Relaxed structures from a DFT study of these cases:
- bulk polar (Pca21) ZrO2; stress-free
- bulk fcc Rh; stress-free
- a shorted capacitor of polar (Pca21) ZrO2 (111) between Rh(111) electrodes; 6 cation planes thick, fcc Rh strained to fit the film, abrupt single-domain model

They can include metastable forms, forms that only their symmetry keeps from distorting, and reference structures, such as a clean host or a free molecule. Many lattices were held, and may come from another functional. Learned potentials proposed many of the starting structures, and made any amorphous part.

A periodic stack of film and electrode (48 O, 35 Rh and 24 Zr atoms), relaxed in r2SCAN+rVV10 with its third lattice vector free:
107
Lattice="-3.5037 6.2559 0 -7.3049 0 0 2.6388 2.6811 29.0326" pbc="T T T"
Zr -8.96 3.25 0.149
O -3.516 2.017 0.486
O -6.924 2.941 0.971
O -9.031 5.419 0.952
O -0.613 0.42 1.735
O -4.586 3.789 1.924
O -6.827 6.27 2.092
O -1.831 3.225 2.272
O -5.484 1.179 2.818
Zr -3.545 2.069 2.778
Zr -7.291 2.117 2.908
Zr -8.688 5.305 3.012
Zr -5.159 5.37 3.095
O -6.959 4.135 3.516
O -1.727 1.233 3.844
O -3.197 5.114 3.904
O -4.099 2.571 4.665
O -8.084 5.882 4.978
O -6.847 2.142 5.1
O -5.341 5.36 5.238
O -1.69 3.319 5.731
Zr -7.024 4.173 5.772
Zr -1.391 1.18 5.947
Zr -3.496 4.249 5.872
Zr -5.164 1.256 6.052
O -3.166 6.262 6.475
O -5.213 3.362 6.804
O -3.197 1.015 6.869
O -7.599 4.682 7.654
O -0.781 1.768 7.924
O -3.037 4.266 8.05
O -5.345 1.233 8.194
O -5.195 5.455 8.656
Zr -3.233 6.303 8.729
Zr -7.004 6.376 8.833
Zr -4.893 3.321 8.908
Zr -1.359 3.388 9.015
O -3.167 2.134 9.44
O -6.692 3.141 9.843
O -8.73 5.496 9.777
O -3.826 6.829 10.609
O -4.25 3.946 10.831
O -6.538 6.362 11.005
O -1.528 3.373 11.168
O -5.192 1.314 11.639
Zr -3.227 2.176 11.654
Zr 0.29 2.232 11.784
Zr -8.373 5.431 11.878
Zr -4.844 5.497 12.014
O -6.621 4.248 12.437
O -1.468 1.372 12.747
O -2.872 5.363 12.828
O -3.913 2.871 13.407
O -7.659 6.074 13.805
O 0.697 2.218 13.94
O -5.011 5.548 14.204
O -1.339 3.563 14.523
Zr -6.739 4.308 14.655
Zr -4.883 1.387 14.826
Zr -3.22 4.32 14.777
Zr -4.543 7.567 14.833
O -2.737 6.391 15.404
O -2.94 1.697 15.486
O -5.022 3.426 15.549
Rh -2.078 6.769 17.403
Rh -0.56 2.377 17.516
Rh -5.242 3.272 17.542
Rh -7.297 5.019 17.461
Rh -6.643 7.718 17.497
Rh -2.582 4.152 17.575
Rh -4.652 5.916 17.562
Rh 1.004 2.048 19.626
Rh -3.685 2.944 19.648
Rh -7.788 6.546 19.6
Rh -1.033 3.867 19.7
Rh -5.747 4.742 19.661
Rh -3.1 5.635 19.695
Rh -5.14 7.428 19.673
Rh -2.114 2.663 21.825
Rh 0.521 3.579 21.819
Rh -4.176 4.452 21.83
Rh -1.537 5.366 21.824
Rh -6.217 6.253 21.835
Rh -3.573 7.149 21.837
Rh -8.262 8.033 21.811
Rh -2.6 4.181 23.931
Rh -0.556 2.386 23.995
Rh -5.24 3.261 24.019
Rh 0.038 5.096 24.014
Rh -4.681 5.942 23.988
Rh -2.005 6.872 23.994
Rh -6.713 7.771 24.018
Rh -1.047 3.904 26.083
Rh -5.738 4.727 26.143
Rh -3.06 5.686 26.064
Rh -5.143 7.444 26.066
Rh -3.594 3.064 26.161
Rh -0.505 6.576 26.181
Rh -2.576 8.315 26.21
O -5.191 7.186 28.019
O -2.983 3.758 28.245
O 1.576 4.306 28.159
O -0.653 6.903 28.271
O -2.846 8.039 28.633
Zr -2.561 5.879 28.931
Zr -0.883 8.909 28.902
Zr -4.716 8.929 29.007
